Relaxed structures from a DFT study of gaseous WI5; name: tungsten pentaiodide

They can include metastable forms and fragments. An ion may have rearranged or come apart. Learned potentials proposed many of the starting structures.

The neutral form of WI5 (5 I and 1 W atoms, doublet), relaxed in ωB97X-D3(BJ):
6
pbc="F F F"
W 0.051 -0.05 -0.005
I -1.654 -0.543 -1.907
I -1.758 -1.031 1.588
I 0.689 1.479 2.002
I 1.844 -1.791 -0.181
I 0.828 1.936 -1.497

The cation of WI5 (5 I and 1 W atoms, charge +1, singlet), relaxed in ωB97X-D3(BJ):
6
pbc="F F F"
W 0.107 -0.002 0.087
I -1.949 0.032 -1.593
I -1.531 -1.488 1.341
I 0.384 1.669 1.934
I 1.946 -1.703 -0.025
I 1.043 1.492 -1.744

The anion of WI5 (5 I and 1 W atoms, charge -1, triplet), relaxed in ωB97X-D3(BJ):
6
pbc="F F F"
W 0 -0.001 -0.001
I -1.15 0.803 2.184
I -0.44 1.248 -2.234
I 1.593 -2.05 0.045
I 2.078 1.637 0.503
I -2.08 -1.638 -0.498
